Relaxed structures: amorphous SiO2/HfO2 with an oxide layer of 75% Th and 25% Ta

Each slab has the added oxide between SiO2 below and HfO2 above. Learned potentials melted, quenched and relaxed it. DFT then relaxed only its middle, for up to 12 steps.

A slab (Hf24O113Si24Ta2Th6), relaxed in r2SCAN:
169
Lattice="10.5 0 0 0 10.5 0 0 0 30" pbc="T T F"
O 3.533 9.895 5.325
O 1.272 0.677 5.414
O 3.287 2.171 5.381
O 3.229 7.18 5.675
O 9.991 2.781 5.768
Si 2.821 0.724 5.928
O 2.45 4.68 5.892
O 9.232 0.253 6.117
O 5.011 3.895 6.069
Si 0.002 1.269 6.175
O 7.404 2.807 6.225
Si 3.462 3.5 6.288
Si 3.416 8.642 6.356
Si 2.376 6.126 6.586
Si 8.826 3.444 6.696
O 0.836 6.633 6.748
O 8.62 5.064 6.795
Si 6.089 3.212 7.072
O 1.993 8.897 7.152
O 7.237 9.408 7.243
O 4.726 8.61 7.289
Si 8.752 9.887 7.417
O 3.221 0.674 7.535
O 6.768 6.92 7.489
O 9.786 8.64 7.589
O 0.48 1.343 7.735
Si 0.744 7.982 7.678
O 5.498 1.942 7.895
O 3.233 3.182 7.887
Si 7.53 5.58 7.911
Si 6.188 8.374 7.907
O 6.457 4.384 8.124
O 3.021 6.167 8.101
O 9.069 2.975 8.238
Si 3.953 1.817 8.436
O 8.807 0.345 8.736
Si 9.789 1.639 8.795
O 8.476 5.947 9.154
O 1.123 7.601 9.257
O 6.076 8.356 9.523
Si 2.525 6.731 9.56
O 3.971 1.541 9.975
O 3.619 7.721 10.201
O 10.124 1.93 10.338
O 2.14 5.596 10.657
Si 8.698 5.684 10.724
Si 5.175 7.706 10.745
O 10.137 4.946 10.996
O 7.532 4.629 11.117
O 5.455 6.14 11.091
O 4.998 3.575 11.395
Si 4.333 2.08 11.474
O 8.742 7.12 11.456
O 9.059 10.482 11.674
Si 9.527 1.557 11.814
Si 6.043 4.775 11.755
Si 0.994 5.326 11.779
O 5.517 8.592 12.023
Th 10.378 8.63 12.044
O 2.848 2.05 12.114
O 5.368 1.082 12.16
O 8.243 2.241 12.509
O 1.537 10.122 12.476
O 0.255 1.809 12.831
O 0.756 6.633 12.771
Th 6.898 10.138 12.809
Si 1.755 1.168 12.915
O 1.337 4.331 13.018
O 6.356 4.775 13.359
O 8.96 8.678 13.71
O 9.28 4.904 14.261
O 2.228 1.397 14.449
Th 7.55 3.218 14.451
O 6.851 1.025 14.572
Ta 0.649 5.241 14.585
O 6.525 8.886 14.833
Th 7.998 7.139 15.011
O 2.357 6.11 15.132
O 10.362 6.869 15.479
O 5.474 3.327 15.69
Si 2.447 0.61 15.811
O 0.764 3.832 15.906
O 5.059 6.453 15.887
O 1.318 9.957 15.898
O 3.958 0.197 16.099
Si 3.454 6.501 16.248
O 7.383 5.13 16.258
Th 6.14 10.43 16.402
Ta 5.606 4.726 16.792
O 8.546 8.314 16.91
O 7.419 1.665 17.046
O 2.197 1.77 17.037
O 2.989 7.874 17.003
Th 0.46 8.35 17.01
Si 0.86 2.79 17.147
O 3.547 5.09 17.177
O 10.137 1.805 17.388
O 1.218 3.632 18.512
O 6.268 4.092 18.502
Hf 8.508 1.315 18.605
O 7.116 10.065 18.648
O 9.713 9.926 18.738
O 1.85 9.986 18.734
O 1.67 6.733 18.796
O 6.959 6.748 18.805
O 4.429 10.155 18.816
O 9.533 6.664 18.862
Hf 3.071 1.233 19.045
O 3.9 3.099 18.982
O 8.993 3.283 19.104
O 4.233 6.645 19.067
Hf 8.228 8.379 19.097
Hf 2.916 4.966 19.194
Hf 8.115 5.077 19.243
Hf 3.081 8.354 19.189
O 6.787 1.628 20.066
O 1.547 1.524 20.288
Hf 0.174 3.205 20.348
Hf 5.534 3.229 20.315
Hf 5.789 10.28 20.339
Hf 0.391 6.673 20.419
Hf 5.675 6.734 20.43
Hf 0.441 10.16 20.359
O 1.49 4.884 20.646
O 6.82 8.497 20.619
O 9.587 1.345 20.744
O 1.583 8.407 20.652
O 4.308 1.363 20.796
O 4.243 4.904 20.826
O 6.817 4.95 20.755
O 9.492 5.007 20.846
O 9.523 8.427 20.811
O 4.314 8.493 20.828
O 0.179 3.183 22.499
O 5.426 3.188 22.483
O 0.178 6.685 22.499
O 5.427 6.69 22.479
O 0.177 10.181 22.496
O 5.425 10.191 22.482
O 2.901 3.188 22.681
O 8.152 3.191 22.687
O 2.898 6.688 22.676
O 8.155 6.693 22.688
O 2.898 10.185 22.677
O 8.151 10.194 22.689
Hf 4.018 1.437 22.963
Hf 9.269 1.441 22.983
Hf 4.017 4.94 22.963
Hf 9.269 4.941 22.983
Hf 4.017 8.438 22.961
Hf 9.269 8.443 22.982
Hf 1.438 3.184 24.078
Hf 6.679 3.192 24.07
Hf 1.437 6.685 24.078
Hf 6.679 6.692 24.068
Hf 1.436 10.183 24.076
Hf 6.677 10.193 24.071
O 5.387 1.444 24.439
O 5.386 4.945 24.437
O 5.386 8.442 24.435
O 0.146 1.434 24.452
O 2.588 1.434 24.495
O 7.829 1.444 24.505
O 0.141 4.933 24.456
O 2.584 4.939 24.495
O 7.826 4.942 24.5
O 0.142 8.441 24.455
O 2.585 8.432 24.495
O 7.826 8.444 24.501

A slab (Hf24O113Si24Ta2Th6), relaxed in r2SCAN:
169
Lattice="10.5 0 0 0 10.5 0 0 0 30" pbc="T T F"
O 6.418 1.572 5.429
O 4.098 6.416 5.43
O 6.151 4.342 5.455
O 1.29 6.825 5.475
O 8.534 3.008 5.602
O 9.166 7.465 5.575
O 7.341 9.453 5.736
O 0.769 2.7 6.001
Si 6.956 3.012 5.999
O 6.619 6.899 6.006
O 4.811 10.078 5.994
O 10.021 4.987 6.064
Si 5.498 5.743 6.063
Si 6.309 0.128 6.189
Si 10.364 6.546 6.205
Si 2.75 7.057 6.169
Si 7.791 7.989 6.289
Si 9.867 3.431 6.41
O 2.774 8.665 6.4
O 2.642 0.963 6.459
Si 3.431 10.082 6.823
Si 2.055 2.389 6.957
O 3.116 3.634 6.978
O 6.863 2.955 7.632
O 5.06 5.32 7.569
O 2.64 6.227 7.563
O 6.517 0.387 7.774
O 10.346 6.828 7.816
Si 3.524 4.917 7.922
O 8.091 8.083 7.897
O 9.66 3.035 7.984
O 3.594 10.123 8.43
O 1.585 2.335 8.516
Si 6.589 1.735 8.659
Si 9.029 7.041 8.736
O 8.13 5.674 8.91
Si 0.069 2.312 9.096
O 9.98 0.783 9.252
O 5.094 1.689 9.337
O 3.412 4.619 9.515
Si 4.107 0.43 9.75
O 7.655 1.771 9.853
O 9.564 7.649 10.138
Si 8.709 0.626 10.243
O 5.905 5.019 10.243
O 7.962 9.696 10.234
Si 7.367 5.645 10.42
O 0.193 3.006 10.525
O 2.853 1.015 10.556
Si 4.417 4.829 10.813
O 4.868 9.872 10.753
O 7.229 7.21 10.97
Si 8.383 8.344 11.013
Th 2.1 2.732 11.637
O 4.137 3.561 11.74
O 8.08 4.844 11.656
O 3.972 6.151 11.662
O 9.239 0.848 11.751
O 1.632 5.108 12.37
Si 4.895 9.832 12.375
O 2.178 7.816 12.489
O 8.936 8.812 12.476
Si 2.727 6.287 12.686
O 0.745 10.117 12.892
O 3.368 10.169 12.91
Si 9.604 10.249 12.859
O 5.924 0.396 12.972
O 5.277 8.376 13.03
Si 7.662 4.63 13.233
Si 2.104 9.235 13.224
O 7.128 3.174 13.627
O 6.615 5.855 13.642
O 1.366 2.585 13.862
O 9.183 0.48 14.246
O 8.934 4.887 14.249
O 2.968 5.994 14.292
Th 0.724 4.789 14.524
Ta 6.11 7.481 14.515
O 0.398 7.032 14.567
Th 6.855 1.225 14.756
O 7.282 8.926 14.842
O 2.006 9.156 14.854
Th 0.646 1.103 15.406
O 4.815 1.563 15.64
Si 0.927 8.119 15.604
O 4.631 7.458 15.685
O 4.706 4.602 15.971
O 10.281 9.244 16.005
O 10.321 3.119 16.165
O 7.156 6.841 16.158
Ta 3.514 5.948 16.317
O 1.934 4.835 16.499
O 6.969 2.942 16.583
Th 8.209 4.843 16.62
Hf 8.359 8.522 16.631
O 1.757 7.453 16.846
Hf 5.006 2.857 17.01
O 9.573 6.821 16.962
O 7.338 10.415 16.962
O 1.519 0.945 17.384
O 4.177 5.951 18.18
O 3.439 3.293 18.366
O 5.176 1.441 18.521
Th 0.946 3.354 18.468
O 9.656 4.889 18.502
O 6.993 5.28 18.505
Hf 0.434 6.919 18.532
O 7.298 8.319 18.454
O 9.769 8.837 18.506
O 4.782 8.727 18.617
Hf 6.179 10.237 18.585
O 9.969 1.496 18.696
Hf 0.715 10.295 18.933
Hf 5.905 6.895 18.981
O 1.686 5.506 19.241
O 1.706 8.406 19.329
O 2.42 0.244 19.918
O 7.497 3.2 20.005
Hf 3.441 4.883 20.024
O 7.563 10.452 20
Hf 3.781 1.832 20.069
Hf 8.41 4.952 20.146
Hf 3.473 8.895 20.147
Hf 8.713 1.711 20.221
Hf 8.587 8.55 20.177
O 2.23 3.199 20.413
O 9.934 6.937 20.409
O 4.495 6.877 20.543
O 7.318 6.864 20.498
O 9.965 3.411 20.619
O 4.834 3.493 20.64
O 4.831 10.422 20.608
O 10.074 10.296 20.651
O 3.605 1.646 22.245
O 8.855 1.646 22.248
O 3.605 5.148 22.245
O 8.855 5.147 22.248
O 3.606 8.646 22.245
O 8.855 8.644 22.247
O 0.882 1.643 22.448
O 6.134 1.645 22.443
O 0.883 5.143 22.446
O 6.134 5.144 22.442
O 0.883 8.644 22.445
O 6.133 8.646 22.442
Hf 5.022 3.396 22.728
Hf 10.271 3.393 22.733
Hf 5.021 6.895 22.728
Hf 10.271 6.893 22.733
Hf 5.022 10.396 22.73
Hf 10.272 10.391 22.732
Hf 2.358 1.643 23.832
Hf 7.607 1.644 23.833
Hf 2.358 5.142 23.833
Hf 7.608 5.144 23.833
Hf 2.36 8.642 23.832
Hf 7.607 8.644 23.832
O 3.654 3.395 24.201
O 8.903 3.396 24.206
O 3.655 6.895 24.204
O 8.904 6.895 24.207
O 3.655 10.395 24.202
O 8.904 10.393 24.205
O 1.213 3.393 24.261
O 6.462 3.396 24.256
O 1.215 6.893 24.257
O 6.463 6.896 24.254
O 1.213 10.392 24.258
O 6.462 10.396 24.255

A slab (Hf24O113Si24Ta2Th6), relaxed in r2SCAN:
169
Lattice="10.5 0 0 0 10.5 0 0 0 30" pbc="T T F"
O 2.559 4.74 5.342
O 5.259 4.156 5.412
O 4.433 6.752 5.356
O 10.474 4.151 5.679
Si 4.066 5.213 5.79
O 2.59 8.597 5.788
O 5.955 1.586 5.896
O 5.133 9.379 5.851
O 7.864 3.404 6.089
O 10.284 9.016 6.067
Si 4.122 8.143 6.195
Si 6.244 3.152 6.276
Si 1.242 4.993 6.293
O 0.971 6.608 6.325
O 7.634 10.082 6.353
Si 6.064 0.06 6.51
Si 1.165 8.214 6.496
Si 9.262 3.897 6.754
Si 8.955 9.348 6.992
O 3.843 5.244 7.389
O 9.126 5.378 7.396
O 8.441 7.936 7.566
O 5.896 3.523 7.822
O 1.379 4.453 7.845
O 4.256 7.725 7.793
O 5.434 0.229 8.01
O 9.848 2.943 7.968
O 1.408 8.662 8.029
O 6.817 6.023 8.169
Si 8.358 6.497 8.246
O 9.446 10.3 8.206
Si 3.867 6.323 8.582
Si 0.545 3.571 8.943
Si 6.134 4.733 8.883
O 7.25 1.165 9.428
Si 5.628 0.769 9.521
O 1.64 2.378 9.505
Si 2.043 8.658 9.48
Si 8.65 0.322 9.556
O 4.32 1.802 9.582
O 4.823 5.456 9.564
O 2.801 7.153 9.595
O 8.973 6.523 9.749
O 2.665 10.191 9.662
Si 2.82 1.319 10.035
O 7.045 4.164 10.064
O 10.455 4.351 10.19
O 8.276 9.48 10.416
O 9.699 1.194 10.456
O 0.856 8.599 10.575
O 5.415 10.338 10.823
Si 9.643 5.569 10.866
O 2.957 1.28 11.69
Si 7.048 4.344 11.684
O 0.243 6.325 11.783
O 8.559 5.043 11.944
Si 0.5 7.932 11.992
Si 8.251 9.321 12.025
Si 9.821 1.307 12.074
O 6.088 5.481 12.269
O 6.826 2.931 12.373
O 9.554 8.476 12.483
O 8.553 0.342 12.639
O 0.687 0.648 12.635
O 6.873 8.725 12.601
O 9.55 2.727 12.729
Th 4.704 9.865 12.885
O 1.747 8.197 12.973
Si 2.056 1.444 13.07
O 1.748 2.936 13.497
O 4.224 7.611 13.497
O 2.031 5.748 13.835
Th 6.669 6.689 13.991
Si 2.674 7.207 13.956
Th 0.248 4.415 14.133
O 2.964 0.652 14.172
O 5.633 0.811 14.199
Th 7.623 2.046 14.228
O 9.126 6.592 14.624
O 7.545 4.346 14.884
O 9.648 2.17 15.319
O 7.331 8.512 15.282
O 2.458 7.747 15.465
O 5.481 5.645 15.648
O 4.714 9.518 15.73
Hf 4.207 1.054 15.936
O 5.85 2.774 15.925
O 9.954 9.513 15.947
Si 6.358 4.374 16.024
Ta 9.2 7.79 16.077
O 0.951 4.312 16.2
O 7.739 0.585 16.559
O 3.298 2.714 16.743
Hf 9.817 0.858 16.839
Hf 6.439 9.317 16.936
Hf 3.254 8.553 17.014
O 10.48 6.876 17.079
O 2.838 0.012 17.248
O 7.834 7.517 17.425
O 5.442 0.677 17.596
Ta 1.934 3.646 17.597
O 6.837 4.343 17.592
O 5.037 7.824 17.578
Hf 6.896 2.174 17.727
O 0.912 2.012 17.935
O 8.838 2.299 18.094
O 2.638 5.316 18.379
O 2.208 7.836 18.641
O 10.013 10.481 18.677
Hf 0.563 6.497 18.941
O 0.284 4.428 19.028
Th 6.356 6.628 18.968
O 6.786 9.152 19.041
Th 2.656 0.779 19.567
O 6.493 2.018 19.627
Hf 10.086 2.652 19.636
O 2.687 3.056 19.588
O 5.157 4.478 19.776
O 9.757 7.706 19.787
O 4.186 9.418 19.876
Hf 3.237 4.852 20.243
Hf 6.2 0.063 20.307
Hf 9.851 9.602 20.364
O 7.555 5.681 20.492
Hf 2.89 8.13 20.571
O 1.365 9.406 20.58
O 8.585 3.171 20.742
O 0.788 1.404 20.767
Hf 6.769 3.792 20.776
O 1.643 6.31 20.765
O 4.407 6.638 20.802
O 8.144 0.307 20.88
O 4.55 1.138 20.943
O 2.871 4.89 22.496
O 6.372 4.891 22.496
O 9.873 4.89 22.494
O 2.872 10.139 22.497
O 6.371 10.14 22.497
O 9.874 10.14 22.498
O 2.872 2.165 22.689
O 6.372 2.166 22.692
O 9.87 2.166 22.689
O 2.871 7.417 22.688
O 6.372 7.417 22.691
O 9.871 7.416 22.689
Hf 1.12 1.051 22.979
Hf 4.621 1.05 22.98
Hf 8.121 1.051 22.98
Hf 1.121 6.301 22.978
Hf 4.621 6.302 22.978
Hf 8.121 6.302 22.978
Hf 2.872 3.636 24.078
Hf 6.372 3.637 24.079
Hf 9.871 3.637 24.079
Hf 2.872 8.886 24.08
Hf 6.372 8.887 24.081
Hf 9.873 8.886 24.081
O 1.121 2.49 24.502
O 4.622 2.49 24.505
O 8.121 2.489 24.507
O 1.121 4.931 24.452
O 4.621 4.931 24.452
O 8.123 4.93 24.452
O 1.122 7.739 24.503
O 4.621 7.739 24.504
O 8.122 7.738 24.506
O 1.122 10.181 24.454
O 4.621 10.181 24.455
O 8.121 10.179 24.454

A slab (Hf24O113Si24Ta2Th6), relaxed in r2SCAN:
169
Lattice="10.5 0 0 0 10.5 0 0 0 30" pbc="T T F"
O 8.712 0.802 5.401
O 0.924 1.578 5.516
O 3.571 0.845 5.568
O 9.361 3.34 5.643
O 3.072 6.178 5.557
O 2.744 3.464 5.657
O 8.337 8.736 5.842
O 6.132 10.405 5.799
Si 9.87 1.815 5.98
O 0.664 5.128 5.964
O 4.128 8.732 6.027
Si 2.43 1.911 6.085
O 8.807 6.131 6.052
Si 7.721 10.218 6.144
Si 2.249 4.91 6.205
Si 4.583 10.281 6.326
Si 9.651 4.77 6.387
Si 3.612 7.319 6.613
Si 8.448 7.494 6.883
O 4.711 6.505 7.491
O 9.931 1.533 7.584
O 7.008 7.413 7.577
O 2.352 7.602 7.623
O 2.51 1.845 7.712
O 2.392 4.998 7.83
O 7.852 10.403 7.757
O 4.439 0.126 7.929
O 9.295 4.494 7.959
O 9.434 7.773 8.161
O 7.606 2.42 8.253
O 6.715 4.896 8.341
Si 8.604 1.15 8.438
Si 6.062 6.389 8.351
Si 3.667 1.329 8.73
Si 7.96 3.932 8.712
Si 2.115 6.365 8.662
O 4.771 2.489 9.107
O 0.654 6.371 9.353
Si 10.034 7.492 9.576
O 9.172 0.825 9.906
O 6.048 6.872 9.89
O 3.026 6.46 9.998
O 0.13 8.946 9.971
O 2.997 0.687 10.068
O 8.413 4.166 10.224
O 4.986 4.711 10.621
O 8.891 7.09 10.629
Si 5.056 3.098 10.668
Si 9.93 10.177 10.771
O 6.574 2.683 11.149
O 2.833 8.786 11.165
Si 5.764 6.045 11.255
Si 3.034 7.193 11.426
Si 2.368 10.387 11.351
O 0.768 0.242 11.502
Si 7.686 3.784 11.595
O 8.706 9.565 11.645
Si 8.456 7.971 11.938
O 4.18 2.613 11.96
O 4.559 6.913 11.99
O 6.891 5.151 12.165
O 6.922 7.638 12.296
O 8.84 3.308 12.573
O 2.116 6.725 12.66
O 3.001 0.199 12.776
O 9.59 7.575 12.991
Th 5.152 9.265 13.214
O 0.845 4.671 13.486
Si 4.529 2.42 13.574
O 5.484 1.126 13.847
Si 1.637 5.988 14.046
Ta 10.01 3.507 14.114
O 0.139 1.833 14.223
O 5.146 3.777 14.304
O 6.951 9.553 14.259
O 3.185 2.251 14.525
O 5.15 7.417 14.593
Si 9.846 7.922 14.577
Th 6.775 5.966 14.799
O 8.189 4.032 14.881
O 0.69 6.99 14.898
O 3.573 9.401 14.876
O 10.319 9.44 14.859
Th 1.725 0.281 14.987
O 2.782 5.617 15.135
O 8.513 7.309 15.274
Th 6.821 0.459 15.86
O 10.389 4.055 15.983
Th 3.766 3.648 16.267
Th 3.738 7.747 16.359
O 8.514 1.962 16.566
O 5.081 5.59 16.626
O 1.83 1.752 16.848
O 5.497 2.07 16.798
Ta 8.647 3.79 16.798
O 5.666 9.181 16.844
O 7.586 5.413 16.935
O 1.864 9.296 16.937
O 7.302 0.305 18.392
O 2.048 4.014 18.395
O 2.099 7.064 18.415
O 10.354 0.286 18.545
Hf 0.82 2.159 18.458
O 7.324 3.577 18.451
O 9.919 3.862 18.468
Hf 6.175 5.607 18.489
O 10.046 7.235 18.544
O 4.705 7.362 18.545
O 4.74 3.783 18.579
O 7.198 7.396 18.573
Hf 0.801 8.892 18.553
O 4.725 0.31 18.739
Hf 6.057 9.087 18.844
Hf 5.982 2 18.863
Hf 0.81 5.571 18.972
O 2.27 1.895 19.819
O 2.276 9.156 19.904
Hf 8.775 0.293 20.012
Hf 8.617 7.331 20.046
Hf 8.592 3.709 20.139
Hf 3.407 3.848 20.067
O 7.544 5.489 20.128
Hf 3.425 7.248 20.081
Hf 3.445 0.28 20.183
O 7.492 1.96 20.345
O 7.566 9.137 20.305
O 2.203 5.543 20.443
O 4.744 5.559 20.447
O 10.05 2.103 20.46
O 10.039 5.509 20.546
O 10.062 9.03 20.481
O 4.724 2.116 20.568
O 4.754 8.986 20.57
O 3.629 0.301 22.199
O 8.882 0.296 22.197
O 3.63 3.789 22.19
O 8.884 3.807 22.189
O 3.635 7.278 22.195
O 8.887 7.307 22.188
O 0.908 0.297 22.404
O 6.154 0.299 22.393
O 0.907 3.8 22.391
O 6.159 3.798 22.377
O 0.914 7.301 22.388
O 6.16 7.294 22.379
Hf 5.038 2.05 22.679
Hf 10.295 2.05 22.682
Hf 5.039 5.544 22.673
Hf 10.295 5.553 22.675
Hf 5.046 9.044 22.677
Hf 10.295 9.048 22.686
Hf 2.379 0.296 23.787
Hf 7.626 0.3 23.778
Hf 2.379 3.796 23.778
Hf 7.623 3.802 23.77
Hf 2.378 7.292 23.78
Hf 7.628 7.298 23.77
O 8.915 2.056 24.144
O 3.668 5.536 24.15
O 8.915 5.557 24.14
O 3.67 9.04 24.144
O 3.669 2.049 24.155
O 1.228 2.051 24.212
O 6.476 2.055 24.203
O 6.474 5.549 24.199
O 1.225 5.55 24.207
O 1.23 9.042 24.217
O 6.479 9.046 24.201
O 8.918 9.049 24.153

A slab (Hf24O113Si24Ta2Th6), relaxed in r2SCAN:
169
Lattice="10.5 0 0 0 10.5 0 0 0 30" pbc="T T F"
O 4.519 5.859 5.3
O 6.736 7.377 5.439
O 4.384 8.617 5.402
O 4.951 3.143 5.635
O 5.227 0.574 5.837
O 8.844 5.83 5.777
Si 5.155 7.275 5.823
O 8.979 3.137 5.976
O 2.621 10.382 6.089
O 0.638 4.596 6.234
Si 4.517 4.554 6.291
Si 4.161 9.939 6.308
Si 8.043 7.101 6.374
O 9.036 8.365 6.436
O 8.569 0.456 6.483
O 1.422 2.11 6.544
Si 9.541 4.578 6.493
Si 5.426 1.963 6.652
Si 8.461 1.982 6.998
O 3.075 4.313 6.984
Si 1.598 0.597 7.125
Si 1.624 3.633 7.098
O 6.899 2.22 7.217
Si 9.264 9.726 7.272
O 0.322 10.137 7.317
O 5.689 4.797 7.398
O 5.017 7.252 7.449
O 7.51 6.721 7.872
O 4.37 9.854 7.948
O 4.508 1.939 8.006
O 9.303 4.631 8.127
Si 6.006 6.187 8.17
O 9.339 2.092 8.379
O 2.257 0.732 8.603
O 1.1 3.578 8.651
O 8.564 9.489 8.74
Si 3.866 0.668 8.789
Si 10.008 3.449 9.011
O 5.647 6.004 9.693
O 10.18 7.905 10.115
Si 8.791 8.784 10.232
O 4.102 0.38 10.337
O 1.711 6.102 10.313
O 2.248 8.758 10.425
O 7.339 8.06 10.495
O 9.92 3.774 10.565
Si 1.166 7.55 10.744
O 7.44 4.663 11.009
Si 5.932 5.265 11.119
Si 3.475 9.578 11.13
Th 2.469 4.102 11.169
O 4.707 8.559 11.31
O 4.696 4.292 11.36
O 8.989 9.655 11.614
O 1.783 2.084 11.747
Si 8.855 4.323 11.708
Si 6.201 8.033 11.695
O 6.024 6.489 12.171
O 1.017 7.493 12.413
O 9.583 5.572 12.452
O 2.831 10.227 12.476
O 8.607 3.023 12.578
O 1.619 4.934 12.943
O 6.771 8.95 12.874
Si 2.41 1.289 13.019
Si 8.208 9.67 13.073
Si 0.487 6.08 13.173
O 7.9 0.698 13.419
O 3.662 2.138 13.548
Si 8.145 2.198 13.87
O 1.454 0.881 14.248
O 8.98 8.94 14.283
Th 2.205 8.864 14.599
O 4.335 9.427 14.632
O 6.87 2.873 14.652
O 0.427 6.521 14.71
O 9.241 2.481 15.018
O 4.402 4.942 15.454
Th 4.407 2.768 15.631
O 8.298 5.184 15.81
Si 9.365 9.176 15.901
O 0.554 9.265 15.943
O 5.452 0.895 16.324
Ta 7.939 3.51 16.309
O 9.035 0.185 16.367
O 3.266 7.883 16.44
Th 0.645 1.143 16.527
Ta 4.671 9.749 16.473
O 2.686 10.299 16.629
O 2.335 2.729 16.901
Th 10.363 5.851 16.871
O 9.102 7.982 16.943
Hf 3.936 6.039 16.977
O 6.18 3.416 17.083
O 2.056 5.707 17.068
O 5.905 8.469 17.054
O 9.629 3.332 17.216
O 4.152 4.618 18.548
Th 2.321 8.629 18.621
O 4.346 9.844 18.622
O 0.414 9.88 18.623
O 7.793 4.54 18.818
O 0.388 7.162 18.772
O 4.288 7.163 18.815
O 0.65 1.966 18.859
O 4.206 2.118 18.932
O 0.557 4.535 18.892
O 7.634 9.771 18.899
O 7.686 2.042 18.987
Hf 2.41 3.271 19.004
O 7.637 7.239 18.993
Hf 6.001 8.539 19.142
Hf 5.969 3.28 19.158
Hf 9.263 8.573 19.154
Hf 9.396 3.319 19.343
Hf 0.634 0.62 20.414
Hf 7.628 0.62 20.434
Hf 4.173 0.681 20.378
Hf 0.676 5.917 20.44
Hf 4.143 5.905 20.407
Hf 7.657 5.887 20.431
O 2.407 10.072 20.39
O 2.454 4.745 20.488
O 5.869 4.751 20.544
O 5.853 10.011 20.644
O 2.365 7.276 20.745
O 9.411 10 20.67
O 2.38 2.075 20.793
O 9.411 4.774 20.772
O 9.421 7.314 20.849
O 5.905 2.034 20.865
O 9.454 2.007 20.903
O 5.866 7.276 20.861
O 0.656 0.896 22.536
O 4.148 0.894 22.537
O 7.643 0.894 22.538
O 4.145 6.148 22.515
O 7.644 6.149 22.512
O 0.652 6.152 22.511
O 0.652 3.423 22.721
O 4.148 3.421 22.731
O 7.648 3.42 22.726
O 0.654 8.68 22.709
O 4.157 8.677 22.712
O 7.652 8.678 22.71
Hf 2.399 2.305 23.023
Hf 5.897 2.307 23.024
Hf 9.401 2.308 23.018
Hf 2.404 7.56 22.991
Hf 5.902 7.559 22.993
Hf 9.403 7.563 22.989
Hf 0.651 4.901 24.1
Hf 4.148 4.901 24.107
Hf 7.649 4.901 24.102
Hf 0.655 10.139 24.113
Hf 4.155 10.139 24.116
Hf 7.653 10.138 24.115
O 2.401 0.933 24.497
O 5.897 0.935 24.499
O 9.402 0.934 24.488
O 2.396 3.75 24.543
O 5.9 3.753 24.542
O 9.402 3.753 24.536
O 2.397 6.192 24.468
O 5.897 6.193 24.47
O 9.399 6.193 24.461
O 2.406 8.989 24.527
O 5.906 8.99 24.532
O 9.404 8.99 24.527
